Relaxed point defects in Au2In2SeF6 (Fd-3m)

Each is one defect in a periodic cell, named by the atoms that it adds and removes. Nearby atoms may have rearranged, and its site needn't be the most stable one. Unless it was free, the lattice is the bulk crystal's, which may come from another functional.

Au in place of one In atom (Au17F48In15Se8, charge -1, atomic moments summing to 1 μB), loosely relaxed in r2SCAN:
88
Lattice="0 0 11.3447 0 -11.3447 0 11.3447 0 0" pbc="T T T"
In 8.504 -8.507 0.008
In 11.342 -5.673 0.001
Au 8.498 -2.837 0.008
Au 0.002 0.001 0.002
In 5.67 0 0.002
F 9.945 -7.108 0.598
F 4.243 -1.411 0.589
Se 1.436 -9.929 1.414
F 5.09 -9.926 1.418
F 9.112 -9.927 1.412
F 7.085 -7.923 1.418
F 1.409 -6.28 1.402
F 3.407 -4.281 1.365
Se 7.087 -4.265 1.426
F 10.747 -4.235 1.397
F 1.424 -2.233 1.41
F 7.1 -0.589 1.41
F 4.23 -7.121 2.213
F 9.925 -1.411 2.232
In 8.512 -11.332 2.833
Au 0.005 -8.511 2.826
In 5.662 -8.501 2.845
In 2.819 -5.687 2.819
In 0.004 -2.823 2.825
Au 2.849 -0.008 2.832
Au 8.504 -5.672 2.858
Au 5.673 -2.852 2.858
F 7.089 -9.925 3.418
F 1.374 -4.274 3.399
F 4.159 -4.945 4.134
F 9.951 -10.74 4.234
F 4.228 -9.133 4.221
F 2.217 -7.129 4.215
F 6.283 -7.109 4.236
F 0.602 -1.391 4.234
Se 9.936 -7.094 4.253
F 9.991 -3.392 4.282
Se 4.254 -1.42 4.263
F 7.948 -1.347 4.286
F 7.222 -4.096 4.904
F 1.404 -9.944 5.054
In 0 -11.342 5.671
In 2.809 -8.536 5.658
Au 8.505 -8.489 5.671
Au 0 -5.672 5.674
Au 5.67 -5.668 5.673
Au 2.843 -2.851 5.672
In 8.537 -2.807 5.688
Au 5.675 0 5.671
F 9.941 -1.397 6.291
F 4.124 -7.246 6.442
F 3.4 -9.998 7.058
F 10.743 -9.951 7.111
Se 7.089 -9.917 7.079
F 1.355 -7.953 7.066
Se 1.419 -4.255 7.086
F 5.059 -4.228 7.111
F 9.128 -4.215 7.13
F 7.12 -2.21 7.126
F 1.393 -0.602 7.107
F 7.184 -6.397 7.207
F 9.971 -7.074 7.948
F 4.26 -1.419 7.925
Au 8.495 -11.334 8.511
Au 5.673 -8.489 8.49
In 11.343 -8.523 8.523
Au 2.843 -5.671 8.489
In 8.525 -5.66 8.523
In 5.686 -2.841 8.503
Au 11.342 -2.834 8.514
In 2.834 -0.014 8.508
F 1.422 -9.936 9.112
F 7.115 -4.226 9.131
F 4.244 -10.757 9.934
F 9.92 -9.112 9.936
F 0.598 -7.108 9.947
Se 4.251 -7.086 9.92
F 9.933 -5.065 9.941
F 4.261 -3.419 9.928
F 2.233 -1.419 9.929
F 6.256 -1.416 9.93
Se 9.916 -1.408 9.931
F 7.937 -7.064 9.978
F 1.396 -4.24 10.746
F 7.097 -9.935 10.756
Au 2.848 -8.509 11.336
Au 5.672 -5.674 11.343
In 2.836 -2.84 11.335

In in place of one F atom (Au16F47In17Se8, charge +2), loosely relaxed in r2SCAN:
88
Lattice="0 0 11.3447 0 -11.3447 0 11.3447 0 0" pbc="T T T"
Au 5.637 -5.691 0.022
In 2.881 -2.803 0.024
F 10.001 -7.057 0.603
F 4.326 -1.338 0.56
Se 1.148 -9.928 1.416
In 4.073 -9.949 1.388
F 9.132 -9.921 1.423
F 7.157 -7.908 1.378
F 1.474 -6.292 1.357
F 3.444 -4.254 1.417
Se 7.061 -4.254 1.416
F 10.767 -4.251 1.414
F 1.474 -2.215 1.473
F 7.183 -0.611 1.456
F 10.004 -1.44 2.234
F 4.315 -7.171 2.267
In 2.877 -5.705 2.81
Au 8.492 -5.628 2.845
Au 5.642 -2.812 2.813
Au 11.243 -8.43 2.914
In 0.032 -2.886 2.862
Au 2.566 -0.088 2.932
In 8.62 -0.019 2.86
In 5.944 -8.371 2.984
F 7.148 -9.987 3.433
F 1.445 -4.307 3.421
F 4.316 -9.079 4.185
F 2.257 -7.15 4.193
F 4.284 -5.106 4.219
Se 4.218 -1.402 4.241
F 0.659 -1.348 4.186
F 10.002 -10.741 4.283
Se 9.869 -7.019 4.326
F 9.955 -3.423 4.274
F 7.934 -1.413 4.253
F 6.411 -6.982 4.365
F 1.471 -9.982 5.053
F 7.04 -4.209 5.088
In 2.872 -8.529 5.644
Au 5.638 -11.324 5.657
Au 8.492 -8.502 5.714
Au 0.01 -5.649 5.697
In 5.642 -5.62 5.722
Au 2.824 -2.829 5.652
In 8.507 -2.837 5.671
In 0.032 -0.029 5.726
F 4.279 -7.117 6.239
F 9.954 -1.442 6.26
F 1.44 -7.922 7.043
F 7.038 -2.258 7.042
F 3.442 -9.924 7.091
Se 7.061 -9.928 7.092
F 10.763 -9.933 7.095
F 7.04 -6.256 7.133
Se 1.449 -4.256 7.084
F 4.915 -4.259 7.084
F 9.079 -4.258 7.087
F 1.452 -0.589 7.138
F 9.948 -7.077 7.92
F 4.276 -1.395 7.937
In 5.635 -2.897 8.447
In 2.88 -11.32 8.54
In 0.026 -8.487 8.461
Au 5.64 -8.529 8.529
Au 2.822 -5.688 8.514
In 8.506 -5.675 8.506
Au 0.014 -2.862 8.478
Au 8.495 -0.012 8.464
F 1.471 -9.874 9.129
F 7.036 -4.305 9.086
F 6.417 -1.541 9.803
F 9.998 -9.11 9.911
Se 4.216 -7.101 9.939
F 7.931 -7.087 9.935
F 9.96 -5.087 9.895
Se 9.873 -1.493 9.852
F 4.328 -10.784 10.002
F 0.657 -7.161 9.995
F 4.28 -3.406 9.953
F 2.259 -1.353 9.991
F 7.167 -9.871 10.74
F 1.451 -4.202 10.754
In 5.979 -0.152 11.19
In 8.616 -8.479 11.331
Au 2.563 -8.413 11.252
In 0.033 -5.617 11.313
Au 8.496 -2.884 11.33
Au 11.242 -0.078 11.268

In in place of one F atom (Au16F47In17Se8, charge +1, atomic moments summing to 0.8 μB), loosely relaxed in r2SCAN:
88
Lattice="0 0 11.3447 0 -11.3447 0 11.3447 0 0" pbc="T T T"
In 8.587 -8.484 0.009
Au 5.648 -5.692 0.031
F 4.295 -1.501 0.52
F 9.996 -7.074 0.618
In 4.219 -9.971 1.373
Se 1.201 -9.926 1.418
F 9.167 -9.916 1.429
F 7.232 -7.844 1.439
F 1.453 -6.279 1.392
Se 7.074 -4.252 1.416
F 3.408 -4.249 1.42
F 10.767 -4.247 1.412
F 1.452 -2.222 1.437
F 7.247 -0.654 1.416
F 9.991 -1.414 2.229
F 4.275 -7.001 2.299
In 0.016 -2.85 2.837
Au 5.654 -2.81 2.807
In 5.836 -8.407 2.947
Au 11.269 -8.434 2.911
In 2.838 -5.647 2.866
Au 8.503 -5.621 2.855
Au 2.625 -0.058 2.909
In 8.588 0 2.851
F 1.41 -4.257 3.45
F 7.231 -9.921 3.501
Se 4.236 -1.4 4.237
F 0.671 -1.322 4.162
F 9.994 -10.731 4.261
F 2.218 -7.085 4.259
F 6.385 -7.017 4.329
Se 9.884 -7.019 4.323
F 4.257 -5.046 4.282
F 9.971 -3.404 4.277
F 7.941 -1.413 4.255
F 4.277 -9.048 4.355
F 1.448 -9.947 5.065
F 7.069 -4.228 5.082
Au 2.833 -2.826 5.648
Au 5.648 -11.315 5.653
In 2.833 -8.475 5.701
Au 8.504 -8.491 5.72
Au 0.01 -5.643 5.704
In 5.668 -5.649 5.696
In 8.511 -2.838 5.668
In 0.015 -0.005 5.695
F 9.962 -1.439 6.244
F 4.253 -7.058 6.299
F 7.049 -2.261 7.041
F 3.405 -9.923 7.095
Se 7.074 -9.929 7.093
F 10.763 -9.933 7.098
F 1.406 -7.895 7.094
F 7.07 -6.263 7.117
Se 1.461 -4.255 7.089
F 4.973 -4.278 7.067
F 9.089 -4.251 7.094
F 1.417 -0.619 7.092
F 9.963 -7.073 7.942
F 4.239 -1.461 7.876
In 5.634 -2.902 8.441
In 0.01 -8.509 8.499
Au 5.653 -8.536 8.533
Au 2.833 -5.695 8.521
In 8.512 -5.675 8.509
Au 0.013 -2.866 8.475
In 2.839 -0.029 8.486
Au 8.504 -0.02 8.463
F 1.446 -9.911 9.122
F 7.047 -4.303 9.083
F 4.294 -10.82 9.833
F 6.402 -1.546 9.797
F 9.988 -9.112 9.939
Se 4.237 -7.105 9.946
F 7.939 -7.08 9.94
F 9.969 -5.1 9.899
F 4.242 -3.467 9.885
Se 9.888 -1.489 9.858
F 2.216 -1.411 9.933
F 0.671 -7.184 10.023
F 7.244 -9.912 10.691
F 1.419 -4.245 10.724
In 5.912 -0.151 11.183
Au 2.625 -8.439 11.283
In 0.02 -5.646 11.335
In 2.844 -2.853 11.318
Au 8.504 -2.884 11.325
Au 11.262 -0.069 11.276

In in place of one Se atom (Au16F48In17Se7, charge +1), loosely relaxed in r2SCAN:
88
Lattice="0 0 11.3447 0 -11.3447 0 11.3447 0 0" pbc="T T T"
In 8.56 -8.552 0.011
In 0.014 -5.732 0.012
Au 0.704 -11.226 0.127
Au 2.696 -9.234 0.139
F 4.281 -1.464 0.504
F 9.963 -7.145 0.651
Se 7.014 -4.194 1.201
F 5.189 -9.976 1.364
F 9.274 -10.001 1.376
F 1.457 -6.458 1.379
F 3.431 -4.357 1.377
F 1.466 -2.364 1.365
F 7.161 -0.613 1.394
F 7.174 -7.942 1.452
F 10.765 -4.341 1.454
Au 2.706 -11.225 2.131
In 0.749 -9.295 2.086
F 4.177 -7.221 2.189
F 10.057 -1.34 2.192
Au 5.594 -2.782 2.676
In 5.695 -8.538 2.813
In 2.829 -5.73 2.817
In 0.025 -2.864 2.813
In 8.546 -0.018 2.826
Au 8.241 -5.418 2.899
F 7.164 -9.906 3.415
F 1.388 -4.338 3.414
Au 10.648 -7.853 3.536
Se 4.1 -1.277 3.958
F 4.17 -9.168 4.121
F 0.643 -1.339 4.126
F 2.187 -7.142 4.213
F 6.173 -7.111 4.247
F 4.234 -5.115 4.229
F 9.942 -3.356 4.24
F 7.928 -1.45 4.21
F 9.92 -10.729 4.261
F 1.458 -9.999 4.906
Se 9.274 -6.445 4.907
F 6.937 -4.135 5.176
Au 2.867 -2.756 5.529
Au 5.587 -0.047 5.523
In 2.823 -8.548 5.618
In 0.01 -0.016 5.637
In 5.626 -5.687 5.692
In 8.502 -2.835 5.68
Au 8.242 -8.451 5.94
Au 11.283 -5.419 5.939
F 4.236 -7.153 6.248
F 9.97 -1.449 6.253
F 3.433 -9.985 6.993
F 10.765 -9.906 7.019
F 1.381 -7.941 7.005
F 1.443 -0.61 7.021
F 4.978 -4.265 7.088
F 7.098 -2.161 7.083
Se 7.019 -10.156 7.161
Se 1.638 -4.194 7.167
F 9.005 -4.136 7.244
F 6.923 -6.198 7.257
F 4.306 -1.473 7.845
F 9.934 -7.109 8.008
In 2.897 -0.069 8.415
In 0.024 -8.536 8.487
In 5.72 -2.889 8.46
Au 5.597 -8.691 8.583
Au 2.872 -5.836 8.599
In 8.487 -5.687 8.555
Au 0.16 -2.784 8.584
Au 8.658 -0.047 8.594
F 1.475 -9.971 8.991
F 7.091 -4.265 9.203
F 4.281 -10.852 9.901
F 7.93 -7.156 9.942
F 4.304 -3.509 9.872
F 2.332 -1.461 9.894
F 6.334 -1.475 9.876
F 10.059 -9.169 10.01
F 0.645 -7.221 10.007
F 9.947 -5.117 9.952
Se 4.1 -7.408 10.082
Se 10.223 -1.28 10.079
F 7.184 -9.989 10.748
F 1.452 -4.359 10.749
Au 5.583 -5.834 11.307
In 2.896 -2.949 11.278
Au 8.653 -2.757 11.313
In 5.764 -0.075 11.287

In in place of one Se atom (Au16F48In17Se7, charge +3), loosely relaxed in r2SCAN:
88
Lattice="0 0 11.3447 0 -11.3447 0 11.3447 0 0" pbc="T T T"
In 8.602 -8.581 0.004
Au 0.604 -11.037 0.232
Au 2.669 -9.077 0.155
F 4.194 -1.352 0.568
F 10.275 -7.43 0.741
Se 6.978 -4.143 1.196
F 9.303 -10.024 1.399
F 5.163 -9.94 1.409
F 3.386 -4.351 1.373
F 10.793 -4.424 1.439
F 1.438 -2.274 1.382
F 7.095 -0.65 1.351
F 7.279 -7.922 1.484
F 1.366 -6.585 1.472
In 0.733 -8.851 2.018
Au 2.57 -11.019 2.213
F 4.267 -7.189 2.195
F 10.04 -1.439 2.153
Au 8.346 -5.412 2.749
Au 5.561 -2.729 2.707
In 8.52 -0.138 2.735
In 5.777 -8.525 2.83
In 2.875 -5.753 2.805
In 0.029 -2.926 2.795
F 7.274 -9.918 3.374
F 1.39 -4.411 3.386
Au 10.259 -8.66 3.93
F 2.091 -7.379 3.954
Se 4.078 -1.195 3.993
F 10.121 -10.857 4.061
F 4.229 -9.137 4.116
F 0.679 -1.439 4.124
F 9.927 -3.371 4.244
F 7.93 -1.424 4.239
F 6.273 -7.085 4.267
F 4.208 -5.123 4.251
Se 9.643 -6.487 4.538
F 1.441 -10.028 4.88
F 7.055 -4.248 5.107
Au 5.611 -11.309 5.516
Au 2.885 -2.711 5.55
In 2.827 -8.574 5.573
In 5.625 -5.669 5.694
In 8.492 -2.831 5.69
In 0.111 -0.145 5.653
Au 8.345 -8.295 5.835
Au 0.082 -5.406 5.831
F 4.178 -7.112 6.169
F 9.953 -1.431 6.247
F 10.803 -9.927 6.899
F 1.346 -7.92 6.901
F 3.406 -9.938 7.029
Se 7.097 -10.032 7.074
F 7.043 -6.279 7.141
F 5.041 -4.253 7.096
F 9.074 -4.244 7.131
F 7.098 -2.175 7.085
F 1.483 -0.655 7.091
Se 1.642 -4.144 7.196
F 9.909 -7.087 7.909
F 4.309 -1.396 7.881
In 0.001 -8.531 8.395
Au 5.648 -8.625 8.534
In 5.7 -2.84 8.481
In 2.892 -0.013 8.476
Au 8.658 -11.308 8.564
Au 2.874 -5.797 8.593
In 8.488 -5.668 8.559
Au 0.131 -2.738 8.614
F 1.425 -9.942 9.009
F 7.085 -4.253 9.141
F 10.052 -9.139 9.939
F 0.641 -7.198 9.908
F 4.28 -3.428 9.902
F 6.296 -1.399 9.877
F 4.22 -10.692 9.96
Se 4.121 -7.365 10.046
F 8.016 -7.1 10.021
F 9.933 -5.133 9.979
F 2.274 -1.355 9.977
Se 10.191 -1.204 10.084
F 7.148 -9.944 10.773
F 1.468 -4.353 10.786
In 0.044 -5.759 11.3
Au 5.578 -5.798 11.303
In 2.869 -2.881 11.312
Au 8.627 -2.714 11.291
In 5.699 -0.016 11.293

In in place of one Se atom (Au16F48In17Se7, charge -1), loosely relaxed in r2SCAN:
88
Lattice="0 0 11.3447 0 -11.3447 0 11.3447 0 0" pbc="T T T"
In 8.339 -8.547 0.033
Au 5.618 -5.71 0.021
In 11.299 -5.773 0.075
Au 3.631 -8.997 0.492
F 4.274 -1.574 0.459
F 9.828 -7.145 0.616
F 7.147 -0.823 1.303
In 1.098 -9.958 1.387
F 6.23 -9.915 1.405
F 9.038 -9.932 1.413
F 1.509 -6.285 1.377
F 3.402 -4.254 1.412
Se 7.018 -4.25 1.428
F 10.753 -4.254 1.415
F 7.157 -7.678 1.534
F 1.51 -2.22 1.453
F 9.823 -1.376 2.215
Au 3.636 -10.852 2.348
F 4.276 -6.935 2.374
In 8.343 -11.314 2.799
In 5.62 -8.503 2.838
Au 5.619 -2.787 2.821
In 11.302 -2.737 2.756
In 2.786 -5.591 2.899
Au 8.445 -5.564 2.923
Au 0.018 -8.305 3.04
F 1.323 -4.203 3.421
F 7.15 -9.815 3.656
Se 4.191 -1.278 4.114
F 0.63 -1.22 4.053
F 9.828 -10.727 4.201
F 6.244 -7.076 4.264
F 4.222 -4.983 4.311
F 9.972 -3.343 4.251
F 7.867 -1.413 4.251
F 4.277 -8.966 4.408
F 2.241 -6.95 4.389
Se 9.824 -6.912 4.432
F 1.51 -9.965 5.058
F 7.045 -4.217 5.089
Au 5.615 -11.325 5.631
In 11.301 -11.268 5.57
Au 2.835 -2.743 5.581
In 2.784 -8.439 5.749
In 5.656 -5.667 5.674
In 8.505 -2.825 5.655
Au 8.442 -8.418 5.777
Au 11.337 -5.566 5.777
F 9.964 -1.411 6.175
F 4.221 -7.028 6.358
F 7.038 -2.263 7.04
F 1.319 -0.587 7.038
F 3.403 -9.925 7.085
Se 7.015 -9.914 7.089
F 10.753 -9.927 7.088
F 1.321 -7.921 7.14
F 7.042 -6.253 7.127
Se 1.579 -4.258 7.086
F 5.022 -4.256 7.085
F 9.029 -4.264 7.082
F 4.22 -1.48 7.814
F 9.969 -7.093 8
Au 11.332 -2.958 8.385
In 2.785 -0.067 8.424
Au 8.424 -0.091 8.387
In 8.5 -5.69 8.521
In 5.653 -2.843 8.498
In 11.3 -8.587 8.606
Au 5.616 -8.518 8.557
Au 2.836 -5.762 8.601
F 1.512 -9.885 9.121
F 7.036 -4.301 9.081
Se 9.79 -1.625 9.715
F 4.276 -10.88 9.767
F 2.239 -1.554 9.784
F 7.865 -7.094 9.933
F 9.96 -5.168 9.933
F 4.22 -3.526 9.861
F 6.235 -1.432 9.909
F 9.821 -9.126 9.968
F 0.628 -7.288 10.121
Se 4.188 -7.228 10.071
F 7.154 -10.047 10.512
F 1.317 -4.305 10.755
Au 11.323 -0.233 11.104
Au 8.428 -2.955 11.251
In 2.783 -2.916 11.271
In 5.614 -0.004 11.337

In in place of one Se atom (Au16F48In17Se7, charge +2, atomic moments summing to 0.8 μB), loosely relaxed in r2SCAN:
88
Lattice="0 0 11.3447 0 -11.3447 0 11.3447 0 0" pbc="T T T"
In 8.608 -8.58 0.001
Au 2.679 -9.141 0.15
Au 0.663 -11.099 0.188
F 4.242 -1.396 0.525
F 10.233 -7.39 0.701
Se 6.968 -4.135 1.177
F 9.293 -10.055 1.355
F 5.196 -9.921 1.388
F 1.408 -6.576 1.429
F 3.398 -4.358 1.368
F 10.786 -4.429 1.442
F 1.442 -2.323 1.378
F 7.11 -0.637 1.361
F 7.287 -7.918 1.482
In 0.743 -8.956 2.036
Au 2.63 -11.091 2.165
F 4.281 -7.184 2.187
F 10.037 -1.454 2.153
Au 5.562 -2.735 2.696
In 5.787 -8.515 2.828
In 2.871 -5.761 2.796
Au 8.283 -5.367 2.803
In 0.025 -2.937 2.801
In 8.542 -0.12 2.753
F 7.261 -9.919 3.373
F 1.39 -4.418 3.391
Au 10.318 -8.508 3.869
F 2.131 -7.352 3.983
Se 4.082 -1.203 3.974
F 10.054 -10.882 4.126
F 4.25 -9.134 4.122
F 0.677 -1.454 4.131
F 7.909 -1.429 4.233
F 6.248 -7.077 4.274
F 4.199 -5.127 4.254
F 9.921 -3.345 4.251
Se 9.497 -6.397 4.685
F 1.484 -10.057 4.889
F 6.998 -4.191 5.15
Au 5.611 -11.322 5.511
Au 2.896 -2.713 5.544
In 2.833 -8.576 5.569
In 0.088 -0.123 5.633
In 5.615 -5.666 5.705
In 8.486 -2.815 5.695
Au 8.348 -8.352 5.829
Au 0.03 -5.363 5.896
F 4.174 -7.112 6.188
F 9.953 -1.432 6.267
F 10.803 -9.922 6.911
F 1.351 -7.918 6.894
F 3.425 -9.939 7.022
Se 7.084 -10.044 7.089
F 5.02 -4.244 7.104
F 7.091 -2.146 7.088
F 1.472 -0.639 7.071
F 6.996 -6.254 7.186
F 9.029 -4.188 7.187
Se 1.664 -4.132 7.204
F 9.902 -7.078 7.932
F 4.313 -1.394 7.865
In 0.001 -8.52 8.386
Au 5.641 -8.631 8.541
In 5.701 -2.832 8.477
In 2.889 -0.014 8.458
Au 8.665 -11.322 8.563
Au 2.891 -5.804 8.592
In 8.475 -5.665 8.568
Au 0.139 -2.742 8.612
F 1.441 -9.925 8.979
F 7.074 -4.244 9.161
F 4.241 -10.728 9.938
F 10.05 -9.137 9.922
F 0.647 -7.19 9.893
F 4.289 -3.448 9.89
F 2.31 -1.397 9.934
F 6.312 -1.395 9.867
F 7.997 -7.104 10.018
F 9.927 -5.136 9.987
Se 4.115 -7.378 10.055
Se 10.207 -1.206 10.087
F 7.159 -9.944 10.755
F 1.469 -4.359 10.775
In 0.048 -5.766 11.306
Au 5.583 -5.806 11.283
In 2.877 -2.898 11.301
Au 8.631 -2.717 11.279
In 5.719 -0.016 11.291

In in place of one Au atom (Au15F48In17Se8, charge +2), relaxed in r2SCAN:
88
Lattice="0 0 11.3447 0 -11.3447 0 11.3447 0 0" pbc="T T T"
Au 8.486 -2.86 0.033
F 9.95 -7.126 0.584
F 4.218 -1.394 0.584
F 9.308 -10.147 1.194
F 1.193 -2.035 1.187
F 5.075 -9.925 1.418
F 7.158 -7.973 1.439
F 1.421 -6.269 1.417
Se 7.076 -4.274 1.428
F 3.373 -4.187 1.438
F 10.756 -4.219 1.389
F 7.128 -0.588 1.39
Se 1.506 -9.848 1.492
F 10.151 -1.192 2.03
F 4.244 -7.1 2.227
In 5.679 -8.503 2.839
In 2.842 -5.664 2.838
Au 8.518 -5.675 2.823
In -0.001 -2.81 2.805
Au 5.674 -2.833 2.824
In 8.535 0.001 2.808
Au 11.317 -8.486 2.855
Au 2.861 -0.039 2.857
F 7.158 -9.902 3.368
F 1.445 -4.181 3.364
F 9.951 -10.757 4.216
F 4.243 -9.113 4.242
F 2.232 -7.099 4.243
F 6.271 -7.09 4.25
F 9.901 -3.371 4.179
F 0.589 -1.394 4.214
F 7.974 -1.442 4.182
Se 9.915 -7.074 4.262
F 4.253 -5.073 4.25
Se 4.272 -1.438 4.267
F 1.422 -9.924 5.075
F 7.093 -4.253 5.07
In 2.842 -8.502 5.68
Au 8.517 -8.513 5.661
Au 0.001 -5.67 5.664
In 5.674 -5.67 5.668
Au 2.827 -2.832 5.667
In 8.505 -2.841 5.661
In 0.002 -0.001 5.669
Au 5.673 -0.001 5.662
F 4.253 -7.088 6.266
F 9.926 -1.42 6.265
F 10.756 -9.952 7.122
Se 7.074 -9.909 7.063
F 7.093 -6.269 7.086
Se 1.426 -4.266 7.072
F 5.076 -4.252 7.088
F 9.114 -4.246 7.096
F 7.103 -2.23 7.098
F 1.398 -0.589 7.122
F 3.372 -9.901 7.159
F 1.444 -7.975 7.161
F 9.899 -7.164 7.971
F 4.186 -1.443 7.971
Au 8.484 -11.303 8.478
Au 5.671 -8.507 8.498
In 11.343 -8.537 8.533
Au 2.83 -5.668 8.503
In 8.504 -5.681 8.5
Au 0.029 -2.856 8.484
In 5.667 -2.84 8.5
In 2.812 0 8.533
F 7.104 -4.242 9.111
F 1.191 -10.156 9.308
Se 9.841 -1.493 9.843
F 4.219 -10.754 9.949
F 7.972 -7.16 9.899
F 0.59 -7.127 9.947
Se 4.271 -7.07 9.903
F 9.925 -5.078 9.922
F 4.186 -3.371 9.898
F 6.27 -1.418 9.922
F 10.15 -9.311 10.15
F 2.036 -1.196 10.147
F 7.124 -9.95 10.751
F 1.397 -4.221 10.753
Au 2.861 -8.481 11.301
In 8.533 -8.535 11.342
In 0.001 -5.674 11.341
Au 5.675 -5.669 11.333
In 2.811 -2.812 11.341
In 0.005 -0.001 11.338
In 5.672 0.001 11.343
